Relaxed crystal structures

SrSiO2(OH)2 (Fdd2), relaxed in r2SCAN:
{"group": "Fdd2", "cell": {"a": 10.283, "b": 10.254, "c": 6.579}, "sites": [["Sr", "8a", 0, 0, 0.52], ["Si", "8a", 0, 0, -0.0027], ["O", "16b", 0.1203, -0.0434, 0.1539], ["O", "16b", 0.0465, 0.1217, -0.1393], ["H", "16b", 0.1944, 0.0245, 0.1388]]}

Sr2[B(OH)4](PO4) (I-4), relaxed in r2SCAN:
{"group": "I-4", "cell": {"a": 7.218, "c": 6.348}, "sites": [["P", "2a", 0, 0, 0], ["Sr", "2b", 0, 0, 0.5], ["Sr", "2c", 0, 0.5, 0.25], ["B", "2d", 0, 0.5, 0.75], ["O", "8g", 0.0572, 0.163, 0.1441], ["O", "8g", 0.4338, 0.1555, 0.1168], ["H", "8g", 0.2975, 0.1579, 0.1265]]}

SrGeO2(OH)2 (Fdd2), relaxed in r2SCAN:
{"group": "Fdd2", "cell": {"a": 10.447, "b": 10.481, "c": 6.755}, "sites": [["Sr", "8a", 0, 0, 0.522], ["Ge", "8a", 0, 0, -0.0017], ["O", "16b", 0.1254, -0.0454, 0.1671], ["O", "16b", 0.0484, 0.1275, -0.1476], ["H", "16b", 0.1976, 0.0204, 0.1441]]}

SrSiO2(OH)2 (P212121), relaxed in r2SCAN:
{"group": "P2_12_12_1", "cell": {"a": 7.284, "b": 7.289, "c": 6.551}, "sites": [["Sr", "4a", 1.0064, 0.7502, 0.3746], ["Si", "4a", 0.9901, 0.769, 0.8751], ["O", "4a", 0.0718, 0.5913, 0.0082], ["O", "4a", 0.9228, 0.9219, 0.0358], ["O", "4a", 0.1686, 0.8454, 0.7386], ["O", "4a", 0.8365, 0.6966, 0.7181], ["H", "4a", 0.2112, 0.5816, -0.0093], ["H", "4a", 0.1718, 0.9854, 0.7506]]}

Sr2Ga(PO4)(OH)4 (I-4), relaxed in r2SCAN:
{"group": "I-4", "cell": {"a": 7.4, "c": 6.609}, "sites": [["P", "2a", 0, 0, 0], ["Sr", "2b", 0, 0, 0.5], ["Sr", "2c", 0, 0.5, 0.25], ["Ga", "2d", 0, 0.5, 0.75], ["O", "8g", 0.0582, 0.1591, 0.1382], ["O", "8g", 0.4164, 0.178, 0.0792], ["H", "8g", 0.2827, 0.1756, 0.0931]]}

Sr2Al(PO4)(OH)4 (I-4), relaxed in r2SCAN:
{"group": "I-4", "cell": {"a": 7.355, "c": 6.566}, "sites": [["P", "2a", 0, 0, 0], ["Sr", "2b", 0, 0, 0.5], ["Sr", "2c", 0, 0.5, 0.25], ["Al", "2d", 0, 0.5, 0.75], ["O", "8g", 0.0564, 0.1607, 0.139], ["O", "8g", 0.4199, 0.1736, 0.0889], ["H", "8g", 0.2853, 0.1755, 0.0972]]}

Sr4GeSi3O8(OH)8 (P2), relaxed in r2SCAN:
{"group": "P2", "cell": {"a": 7.294, "b": 6.624, "c": 7.301, "beta": 90.1}, "sites": [["Ge", "1a", 0, -0.0004, 0], ["Si", "1d", 0.5, 0.5, 0.5], ["Si", "1b", 0, 0.2453, 0.5], ["Si", "1c", 0.5, 0.7547, 0], ["Sr", "1a", 0, 0.5213, 0], ["Sr", "1d", 0.5, 0.0239, 0.5], ["Sr", "1b", 0, 0.7669, 0.5], ["Sr", "1c", 0.5, 0.28, 0], ["O", "2e", 0.8277, 0.1709, 0.0816], ["O", "2e", 0.0806, 0.8505, 0.1779], ["O", "2e", 0.3372, 0.656, 0.5771], ["O", "2e", 0.575, 0.3641, 0.667], ["O", "2e", 0.923, 0.4009, 0.663], ["O", "2e", 0.8324, 0.1099, 0.4251], ["O", "2e", 0.4245, 0.9107, 0.1634], ["O", "2e", 0.3323, 0.6192, 0.9253], ["H", "2e", 0.8248, 0.149, 0.2225], ["H", "2e", 0.3317, 0.6434, 0.7182], ["H", "2e", 0.7817, 0.3885, 0.6683], ["H", "2e", 0.2845, 0.8889, 0.1748]]}

SrSiO2(OH)2 (Cc), relaxed in r2SCAN:
{"group": "Cc", "cell": {"a": 6.562, "b": 10.287, "c": 6.121, "beta": 122.55}, "sites": [["Sr", "4a", 0.5, 0.8855, 0], ["Si", "4a", 1.0016, 0.8815, 1.0046], ["O", "4a", 0.981, 0.8306, 0.2517], ["O", "4a", 0.7352, 0.9218, 0.7706], ["O", "4a", 0.2016, 0.9944, 0.0991], ["O", "4a", 0.0993, 0.7532, 0.918], ["H", "4a", 0.0697, 0.8978, 0.3982], ["H", "4a", 0.1554, 0.6818, 0.0558]]}

Sr4GeSi3O8(OH)8 (P1), relaxed in r2SCAN:
{"group": "P1", "cell": {"a": 6.607, "b": 10.339, "c": 6.15, "alpha": 90.04, "beta": 122.52, "gamma": 89.93}, "sites": [["Sr", "1a", 0.5, 0.8855, 0], ["Sr", "1a", 0.5019, 0.1186, 0.503], ["Sr", "1a", 0.0005, 0.3856, 0.0003], ["Sr", "1a", -0.0001, 0.6102, 0.4997], ["Ge", "1a", 0.0021, 0.8818, 0.006], ["Si", "1a", 0.0018, 0.1193, 0.5031], ["Si", "1a", 0.5025, 0.3806, 0.0051], ["Si", "1a", 0.5018, 0.6161, 0.5058], ["O", "1a", 0.9767, 0.8265, 0.268], ["O", "1a", 0.7151, 0.9228, 0.7573], ["O", "1a", 0.2164, 0.0021, 0.1037], ["O", "1a", 0.1108, 0.7457, 0.914], ["O", "1a", 0.9792, 0.17, 0.7483], ["O", "1a", 0.7379, 0.0791, 0.2693], ["O", "1a", 0.2006, 0.0069, 0.5993], ["O", "1a", 0.1003, 0.2472, 0.4187], ["O", "1a", 0.4817, 0.3305, 0.2513], ["O", "1a", 0.2372, 0.4204, 0.773], ["O", "1a", 0.7018, 0.4924, 0.0989], ["O", "1a", 0.6, 0.2528, 0.9193], ["O", "1a", 0.4839, 0.6676, 0.7529], ["O", "1a", 0.2365, 0.5757, 0.2743], ["O", "1a", 0.7012, 0.504, 0.5989], ["O", "1a", 0.5961, 0.7439, 0.4168], ["H", "1a", 0.0661, 0.8957, 0.4085], ["H", "1a", 0.1631, 0.6773, 0.0546], ["H", "1a", 0.0759, 0.1063, 0.898], ["H", "1a", 0.1567, 0.3176, 0.557], ["H", "1a", 0.5698, 0.3972, 0.3971], ["H", "1a", 0.6564, 0.1816, 0.057], ["H", "1a", 0.5704, 0.6009, 0.8982], ["H", "1a", 0.6451, 0.8165, 0.5489]]}

Sr4GeSi3O8(OH)8 (P1), relaxed in r2SCAN:
{"group": "P1", "cell": {"a": 7.317, "b": 7.325, "c": 6.592, "alpha": 89.85, "beta": 89.95, "gamma": 90.08}, "sites": [["Sr", "1a", 0.006, 0.75, 0.375], ["Sr", "1a", 0.4909, 0.2509, 0.8754], ["Sr", "1a", 0.9911, 0.2533, 0.1322], ["Sr", "1a", 0.5026, 0.751, 0.6196], ["Ge", "1a", 0.9869, 0.7717, 0.8754], ["Si", "1a", 0.5071, 0.2317, 0.376], ["Si", "1a", 0.007, 0.2693, 0.6301], ["Si", "1a", 0.488, 0.7316, 0.1207], ["O", "1a", 0.0738, 0.5829, 0.0208], ["O", "1a", 0.9157, 0.9317, 0.0512], ["O", "1a", 0.1773, 0.8514, 0.7265], ["O", "1a", 0.8265, 0.6919, 0.7042], ["O", "1a", 0.4252, 0.4085, 0.5077], ["O", "1a", 0.5738, 0.0801, 0.5368], ["O", "1a", 0.3296, 0.155, 0.2401], ["O", "1a", 0.6599, 0.304, 0.2192], ["O", "1a", 0.9253, 0.092, 0.4986], ["O", "1a", 0.0744, 0.4215, 0.47], ["O", "1a", 0.8292, 0.3448, 0.7657], ["O", "1a", 0.1602, 0.1975, 0.7862], ["O", "1a", 0.569, 0.9095, 0.9888], ["O", "1a", 0.4213, 0.5799, 0.9606], ["O", "1a", 0.6662, 0.6549, 0.2554], ["O", "1a", 0.3352, 0.8032, 0.2772], ["H", "1a", 0.212, 0.5774, 0.9962], ["H", "1a", 0.1763, 0.9905, 0.7444], ["H", "1a", 0.2864, 0.4173, 0.4927], ["H", "1a", 0.3272, 0.0159, 0.2499], ["H", "1a", 0.7866, 0.0834, 0.5132], ["H", "1a", 0.822, 0.4832, 0.7463], ["H", "1a", 0.7058, 0.9247, 0.015], ["H", "1a", 0.6678, 0.5157, 0.2462]]}

Sr4GeSi3O8(OH)8 (C2), relaxed in r2SCAN:
{"group": "C2", "cell": {"a": 10.333, "b": 6.625, "c": 10.307, "beta": 89.96}, "sites": [["Ge", "2a", 0, 0.0003, 0], ["Si", "2b", 0, 0.4996, 0.5], ["Si", "4c", 0.2493, 0.25, 0.2514], ["Sr", "2a", 0, 0.5219, 0], ["Sr", "2b", 0, 0.0235, 0.5], ["Sr", "4c", 0.2511, 0.7735, 0.2538], ["O", "4c", 0.1272, 0.1711, 0.9544], ["O", "4c", 0.0485, 0.8517, 0.1298], ["O", "4c", 0.1197, 0.6559, 0.4572], ["O", "4c", 0.0463, 0.3633, 0.6207], ["O", "4c", 0.3687, 0.4069, 0.2948], ["O", "4c", 0.1293, 0.4045, 0.2077], ["O", "4c", 0.2965, 0.1156, 0.1301], ["O", "4c", 0.2035, 0.1136, 0.3725], ["H", "4c", 0.1987, 0.1513, 0.024], ["H", "4c", 0.1934, 0.6409, 0.5245], ["H", "4c", 0.4442, 0.3865, 0.2298], ["H", "4c", 0.0558, 0.3911, 0.2751]]}
